Relaxed structures from a DFT study of interstitial C next to interstitial H in Si (Fd-3m)

They can include metastable forms, forms that only their symmetry keeps from distorting, and reference structures, such as a clean host or a free molecule. Many lattices were held, and may come from another functional. Learned potentials proposed many of the starting structures, and made any amorphous part.

A supercell with the defect (1 C, 1 H and 216 Si atoms, net moment 1 μB), relaxed in r2SCAN:
218
Lattice="16.3327 0 0 0 0 16.3327 0 -16.3327 0" pbc="T T T"
Si 0.675 -15.657 0.694
Si 6.136 -15.655 0.687
Si 11.548 -15.655 0.684
Si 3.408 -12.924 0.692
Si 8.88 -12.924 0.688
Si 14.278 -12.926 0.693
Si 0.676 -10.195 0.69
Si 6.145 -10.191 0.692
Si 11.57 -10.206 0.674
Si 8.85 -7.485 0.681
Si 14.291 -7.485 0.675
Si 3.408 -7.444 0.7
Si 0.677 -4.779 0.678
Si 6.127 -4.763 0.676
Si 11.568 -4.766 0.683
Si 3.405 -2.053 0.691
Si 14.28 -2.055 0.692
Si 8.848 -2.042 0.676
Si 4.774 -14.29 2.039
Si 10.218 -14.289 2.048
Si 15.645 -14.289 2.043
Si 2.042 -11.558 2.04
Si 7.513 -11.558 2.035
Si 12.92 -11.563 2.046
Si 4.775 -8.823 2.036
Si 10.212 -8.846 2.04
Si 15.647 -8.837 2.045
Si 7.488 -6.122 2.04
Si 12.931 -6.127 2.042
Si 4.769 -3.412 2.046
Si 10.207 -3.403 2.041
Si 15.646 -3.423 2.036
Si 2.043 -0.687 2.043
Si 7.495 -0.684 2.044
Si 12.913 -0.685 2.035
Si 2.042 -6.104 2.052
Si 3.409 -15.654 3.393
Si 8.864 -15.654 3.393
Si 14.272 -15.656 3.386
Si 0.679 -12.924 3.393
Si 6.147 -12.923 3.379
Si 11.563 -12.928 3.409
Si 3.41 -10.187 3.382
Si 8.858 -10.204 3.413
Si 14.281 -10.2 3.399
Si 0.677 -7.465 3.392
Si 6.13 -7.477 3.412
Si 11.57 -7.488 3.405
Si 3.405 -4.764 3.412
Si 8.847 -4.764 3.404
Si 14.288 -4.772 3.411
Si 0.677 -2.063 3.384
Si 6.132 -2.05 3.398
Si 11.563 -2.045 3.409
Si 2.045 -14.288 4.742
Si 7.518 -14.28 4.731
Si 15.647 -11.561 4.746
Si 4.786 -11.549 4.72
Si 2.051 -8.812 4.729
Si 4.772 -0.686 4.746
Si 15.628 -0.708 4.716
Si 12.919 -14.294 4.753
Si 10.212 -11.567 4.779
Si 7.492 -8.842 4.769
Si 12.928 -8.846 4.772
Si 4.767 -6.121 4.777
Si 10.208 -6.125 4.764
Si 15.649 -6.128 4.775
Si 2.038 -3.411 4.756
Si 7.488 -3.405 4.768
Si 12.925 -3.408 4.767
Si 10.206 -0.682 4.771
Si 0.656 -15.684 6.048
Si 6.18 -15.663 6.061
Si 11.568 -15.653 6.13
Si 3.432 -12.908 6.061
Si 8.844 -12.929 6.133
Si 14.272 -12.923 6.096
Si 6.126 -10.208 6.121
Si 11.579 -10.211 6.141
Si 0.667 -10.149 6.06
Si 3.403 -7.487 6.132
Si 8.851 -7.483 6.132
Si 14.288 -7.492 6.139
Si 0.679 -4.765 6.131
Si 6.125 -4.757 6.137
Si 11.565 -4.769 6.13
Si 3.408 -2.058 6.098
Si 8.845 -2.046 6.134
Si 14.287 -2.046 6.122
Si 4.828 -14.299 7.367
Si 15.609 -14.343 7.392
Si 2.049 -11.494 7.354
Si 1.998 -0.721 7.405
Si 10.208 -14.291 7.491
Si 7.47 -11.574 7.495
Si 12.948 -11.573 7.497
Si 4.761 -8.86 7.492
Si 15.654 -8.856 7.492
Si 10.209 -8.85 7.492
Si 2.041 -6.126 7.491
Si 7.485 -6.124 7.491
Si 12.926 -6.128 7.492
Si 4.758 -3.389 7.491
Si 10.206 -3.407 7.49
Si 15.645 -3.404 7.489
Si 7.482 -0.676 7.485
Si 12.929 -0.687 7.487
Si 3.304 -15.563 8.616
Si 0.787 -13.034 8.572
Si 8.842 -15.651 8.85
Si 14.289 -15.652 8.84
Si 6.1 -12.953 8.844
Si 11.575 -12.933 8.848
Si 3.382 -10.225 8.844
Si 6.122 -7.49 8.85
Si 3.4 -4.759 8.849
Si 0.679 -2.042 8.842
Si 14.374 -10.287 8.871
Si 8.842 -10.212 8.851
Si 0.682 -7.493 8.851
Si 11.583 -7.504 8.856
Si 14.287 -4.767 8.852
Si 8.828 -4.748 8.855
Si 6.056 -1.966 8.856
Si 11.566 -2.045 8.851
H 3.062 -13.279 9.105
C 2.289 -14.059 9.154
Si 7.479 -14.288 10.209
Si 12.938 -14.292 10.209
Si 15.824 -11.736 10.179
Si 4.742 -11.587 10.232
Si 10.213 -11.57 10.207
Si 2.044 -8.853 10.212
Si 12.974 -8.885 10.196
Si 7.484 -8.849 10.214
Si 4.764 -6.121 10.207
Si 10.208 -6.124 10.206
Si 15.654 -6.128 10.209
Si 2.039 -3.395 10.208
Si 7.449 -3.36 10.198
Si 12.93 -3.402 10.213
Si 10.205 -0.679 10.209
Si 15.656 -0.675 10.201
Si 4.633 -0.547 10.17
Si 1.831 -14.018 10.93
Si 11.572 -15.654 11.567
Si 6.09 -15.63 11.561
Si 14.337 -12.96 11.56
Si 8.846 -12.928 11.567
Si 0.717 -10.252 11.569
Si 6.118 -10.212 11.575
Si 11.587 -10.215 11.562
Si 3.405 -7.486 11.568
Si 8.85 -7.486 11.569
Si 14.299 -7.499 11.567
Si 0.679 -4.761 11.568
Si 6.121 -4.75 11.564
Si 11.567 -4.766 11.571
Si 3.387 -2.009 11.557
Si 8.835 -2.034 11.568
Si 14.294 -2.037 11.573
Si 0.586 -15.745 11.741
Si 3.515 -12.8 11.868
Si 10.211 -14.289 12.924
Si 7.489 -11.57 12.935
Si 12.961 -11.58 12.906
Si 15.668 -8.872 12.91
Si 4.763 -8.839 12.939
Si 10.222 -8.848 12.921
Si 2.044 -6.122 12.925
Si 7.489 -6.113 12.922
Si 12.934 -6.132 12.924
Si 4.757 -3.379 12.913
Si 10.201 -3.401 12.926
Si 15.654 -3.402 12.934
Si 7.464 -0.668 12.915
Si 12.928 -0.679 12.937
Si 4.835 -14.301 13.044
Si 15.597 -14.307 13.022
Si 2.047 -0.725 13.001
Si 2.052 -11.474 13.076
Si 3.404 -15.659 14.333
Si 8.84 -15.647 14.28
Si 0.675 -12.928 14.33
Si 11.583 -12.929 14.275
Si 8.855 -10.203 14.283
Si 14.298 -10.212 14.285
Si 0.684 -7.492 14.279
Si 6.131 -7.475 14.285
Si 11.572 -7.487 14.289
Si 3.402 -4.751 14.279
Si 8.848 -4.762 14.291
Si 14.288 -4.767 14.288
Si 0.671 -2.069 14.336
Si 6.122 -2.037 14.288
Si 11.564 -2.045 14.288
Si 14.246 -15.664 14.355
Si 6.176 -12.916 14.359
Si 3.421 -10.131 14.387
Si 10.222 -11.565 15.636
Si 7.494 -8.839 15.643
Si 12.935 -8.848 15.645
Si 4.766 -6.111 15.64
Si 15.653 -6.132 15.639
Si 7.486 -3.399 15.648
Si 12.926 -3.406 15.649
Si 10.199 -0.679 15.641
Si 2.04 -14.29 15.679
Si 7.522 -14.291 15.686
Si 12.902 -14.285 15.68
Si 4.78 -11.553 15.685
Si 15.642 -11.562 15.671
Si 2.037 -8.793 15.702
Si 10.21 -6.125 15.65
Si 2.044 -3.42 15.671
Si 4.771 -0.691 15.672
Si 15.642 -0.691 15.678

A supercell with the defect (1 C, 1 H and 64 Si atoms, net moment 1 μB), relaxed in r2SCAN:
66
Lattice="10.8884 0 0 0 0 10.8885 0 -10.8885 0" pbc="T T T"
Si 1.818 -3.09 0.034
Si 0.708 -10.258 0.666
Si 6.128 -10.206 0.67
Si 3.395 -7.462 0.657
Si 8.845 -7.485 0.677
Si 6.093 -4.753 0.658
Si 8.881 -2.067 0.663
Si 0.588 -4.843 0.826
Si 3.521 -1.904 0.971
Si 10.217 -8.875 2.001
Si 4.765 -8.826 2.015
Si 7.46 -6.121 2.016
Si 7.515 -0.681 2.003
Si 2.052 -6.159 2.078
Si 4.839 -3.417 2.134
Si 10.151 -3.421 2.113
Si 2.045 -0.588 2.171
Si 8.846 -10.208 3.386
Si 0.667 -7.517 3.388
Si 6.124 -7.491 3.392
Si 3.406 -4.773 3.425
Si 8.793 -4.779 3.421
Si 0.667 -2.041 3.427
Si 6.187 -2.022 3.425
Si 3.421 -10.124 3.46
Si 10.173 -6.165 4.724
Si 4.799 -0.647 4.744
Si 7.486 -8.852 4.756
Si 2.045 -8.796 4.78
Si 4.775 -6.136 4.765
Si 2.042 -3.399 4.765
Si 7.506 -3.387 4.779
Si 10.195 -0.668 4.766
Si 0.661 -10.157 6.09
Si 6.139 -10.205 6.145
Si 3.413 -7.488 6.14
Si 8.839 -7.507 6.136
Si 0.65 -4.808 6.055
Si 6.168 -4.78 6.09
Si 3.434 -2.019 6.072
Si 8.835 -2.03 6.134
Si 1.993 -6.159 7.426
Si 10.177 -3.457 7.405
Si 4.824 -3.412 7.384
Si 2.056 -0.606 7.373
Si 4.765 -8.851 7.503
Si 10.191 -8.864 7.503
Si 7.484 -6.136 7.485
Si 7.483 -0.683 7.513
Si 3.305 -4.682 8.63
Si 0.792 -2.149 8.588
Si 0.672 -7.497 8.848
Si 8.839 -4.766 8.84
Si 6.105 -2.068 8.847
Si 8.887 -10.27 8.886
Si 3.384 -10.219 8.85
Si 6.08 -7.443 8.862
H 3.069 -2.393 9.09
C 2.3 -3.173 9.162
Si 2.038 -8.848 10.209
Si 7.489 -8.84 10.194
Si 10.208 -6.119 10.195
Si 4.651 -6.015 10.156
Si 7.486 -3.403 10.204
Si 10.358 -0.837 10.169
Si 4.75 -0.694 10.225

A supercell with the defect (1 C, 1 H and 64 Si atoms, net moment 1 μB), relaxed in HSE06:
66
Lattice="10.8884 0 0 0 0 10.8885 0 -10.8885 0" pbc="T T T"
Si 1.814 -3.081 0.044
Si 0.71 -10.261 0.664
Si 6.129 -10.206 0.67
Si 3.396 -7.464 0.658
Si 8.846 -7.486 0.676
Si 6.094 -4.755 0.658
Si 8.883 -2.07 0.662
Si 0.588 -4.844 0.828
Si 3.528 -1.902 0.974
Si 10.219 -8.877 1.999
Si 4.765 -8.827 2.015
Si 7.461 -6.122 2.016
Si 7.517 -0.682 2.002
Si 2.053 -6.16 2.078
Si 4.842 -3.419 2.135
Si 10.152 -3.423 2.113
Si 2.047 -0.587 2.17
Si 8.847 -10.209 3.385
Si 0.667 -7.518 3.387
Si 6.124 -7.491 3.392
Si 3.406 -4.773 3.425
Si 8.791 -4.779 3.422
Si 0.669 -2.043 3.423
Si 6.188 -2.023 3.425
Si 3.419 -10.123 3.463
Si 10.173 -6.166 4.722
Si 4.798 -0.648 4.743
Si 7.486 -8.853 4.755
Si 2.044 -8.793 4.782
Si 4.775 -6.135 4.765
Si 2.042 -3.399 4.764
Si 7.505 -3.388 4.78
Si 10.198 -0.669 4.763
Si 0.661 -10.157 6.089
Si 6.138 -10.206 6.143
Si 3.413 -7.486 6.142
Si 8.838 -7.508 6.135
Si 0.65 -4.809 6.052
Si 6.165 -4.779 6.093
Si 3.434 -2.02 6.074
Si 8.835 -2.029 6.132
Si 1.993 -6.156 7.427
Si 10.176 -3.459 7.401
Si 4.819 -3.412 7.389
Si 2.056 -0.606 7.371
Si 4.766 -8.852 7.501
Si 10.19 -8.864 7.503
Si 7.483 -6.136 7.485
Si 7.483 -0.683 7.512
Si 3.299 -4.675 8.637
Si 0.792 -2.149 8.58
Si 3.385 -10.219 8.85
Si 0.672 -7.498 8.847
Si 8.838 -4.767 8.839
Si 6.105 -2.068 8.847
Si 8.888 -10.272 8.886
Si 6.079 -7.445 8.862
H 3.066 -2.384 9.094
C 2.296 -3.165 9.171
Si 2.039 -8.849 10.208
Si 7.49 -8.84 10.194
Si 10.208 -6.119 10.195
Si 4.65 -6.015 10.156
Si 7.486 -3.404 10.203
Si 10.361 -0.84 10.167
Si 4.751 -0.693 10.224

A supercell with the defect (1 C, 1 H and 64 Si atoms, net moment 1 μB), relaxed in PBEsol:
66
Lattice="10.8884 0 0 0 0 10.8885 0 -10.8885 0" pbc="T T T"
Si 1.787 -3.042 0.039
Si 0.713 -10.266 0.669
Si 6.127 -10.207 0.667
Si 3.399 -7.462 0.655
Si 8.843 -7.485 0.68
Si 6.091 -4.759 0.654
Si 8.881 -2.069 0.665
Si 0.58 -4.84 0.808
Si 3.529 -1.885 0.98
Si 10.217 -8.88 1.995
Si 4.764 -8.829 2.013
Si 7.456 -6.121 2.016
Si 7.514 -0.68 1.998
Si 2.054 -6.151 2.067
Si 4.837 -3.425 2.131
Si 10.148 -3.426 2.113
Si 2.044 -0.578 2.186
Si 8.845 -10.209 3.384
Si 0.666 -7.514 3.376
Si 6.122 -7.495 3.391
Si 3.399 -4.771 3.425
Si 8.787 -4.783 3.426
Si 0.667 -2.047 3.422
Si 6.186 -2.021 3.42
Si 3.424 -10.116 3.474
Si 10.169 -6.174 4.72
Si 4.802 -0.649 4.747
Si 7.485 -8.855 4.756
Si 2.044 -8.781 4.784
Si 4.771 -6.138 4.761
Si 2.04 -3.398 4.769
Si 7.504 -3.383 4.781
Si 10.195 -0.672 4.761
Si 0.649 -4.816 6.048
Si 0.654 -10.153 6.082
Si 6.143 -10.209 6.149
Si 3.416 -7.482 6.149
Si 8.838 -7.514 6.14
Si 6.165 -4.785 6.086
Si 3.434 -2.021 6.077
Si 8.835 -2.028 6.136
Si 1.989 -6.157 7.433
Si 10.176 -3.467 7.4
Si 4.823 -3.418 7.386
Si 2.058 -0.594 7.365
Si 4.768 -8.854 7.504
Si 10.185 -8.875 7.509
Si 7.481 -6.139 7.483
Si 7.486 -0.684 7.522
Si 3.3 -4.679 8.642
Si 0.803 -2.155 8.57
Si 0.668 -7.505 8.847
Si 8.832 -4.767 8.838
Si 6.104 -2.073 8.846
Si 8.897 -10.288 8.904
Si 3.381 -10.216 8.852
Si 6.081 -7.447 8.864
H 3.1 -2.357 9.086
C 2.32 -3.15 9.171
Si 4.65 -6.017 10.149
Si 2.036 -8.848 10.213
Si 7.493 -8.842 10.194
Si 10.201 -6.124 10.187
Si 7.484 -3.403 10.206
Si 10.385 -0.865 10.177
Si 4.75 -0.695 10.218

A supercell with the defect (1 C, 1 H and 64 Si atoms, net moment 1 μB), relaxed in RPBE:
66
Lattice="10.8884 0 0 0 0 10.8885 0 -10.8885 0" pbc="T T T"
Si 1.783 -3.048 0.047
Si 0.712 -10.262 0.667
Si 6.128 -10.206 0.667
Si 3.399 -7.463 0.655
Si 8.844 -7.486 0.677
Si 6.093 -4.758 0.654
Si 8.881 -2.069 0.664
Si 0.581 -4.845 0.818
Si 3.528 -1.892 0.978
Si 10.218 -8.878 1.997
Si 4.765 -8.828 2.013
Si 7.458 -6.122 2.015
Si 7.514 -0.68 1.998
Si 2.055 -6.155 2.071
Si 4.838 -3.424 2.131
Si 10.148 -3.425 2.113
Si 2.045 -0.581 2.18
Si 8.846 -10.208 3.383
Si 0.666 -7.515 3.381
Si 6.124 -7.493 3.391
Si 3.403 -4.773 3.424
Si 8.788 -4.782 3.425
Si 0.667 -2.046 3.422
Si 6.187 -2.021 3.42
Si 3.423 -10.118 3.468
Si 10.171 -6.17 4.723
Si 4.801 -0.648 4.744
Si 7.486 -8.854 4.755
Si 2.044 -8.786 4.783
Si 4.774 -6.138 4.763
Si 2.041 -3.399 4.766
Si 7.503 -3.385 4.78
Si 10.195 -0.671 4.761
Si 0.656 -10.154 6.084
Si 6.142 -10.207 6.146
Si 3.416 -7.485 6.145
Si 8.839 -7.512 6.138
Si 0.65 -4.812 6.051
Si 6.166 -4.784 6.089
Si 3.435 -2.02 6.074
Si 8.835 -2.027 6.134
Si 1.991 -6.159 7.43
Si 10.175 -3.462 7.402
Si 4.823 -3.416 7.386
Si 2.058 -0.598 7.366
Si 4.768 -8.853 7.503
Si 10.186 -8.871 7.508
Si 7.482 -6.139 7.484
Si 7.485 -0.683 7.519
Si 3.305 -4.684 8.64
Si 0.794 -2.148 8.578
Si 3.384 -10.217 8.85
Si 0.67 -7.502 8.847
Si 8.834 -4.767 8.838
Si 6.105 -2.07 8.846
Si 8.894 -10.282 8.899
Si 6.082 -7.447 8.864
H 3.086 -2.373 9.094
C 2.312 -3.159 9.174
Si 2.038 -8.848 10.21
Si 7.492 -8.842 10.192
Si 10.203 -6.123 10.19
Si 4.652 -6.019 10.151
Si 7.484 -3.403 10.205
Si 10.374 -0.853 10.175
Si 4.751 -0.694 10.22
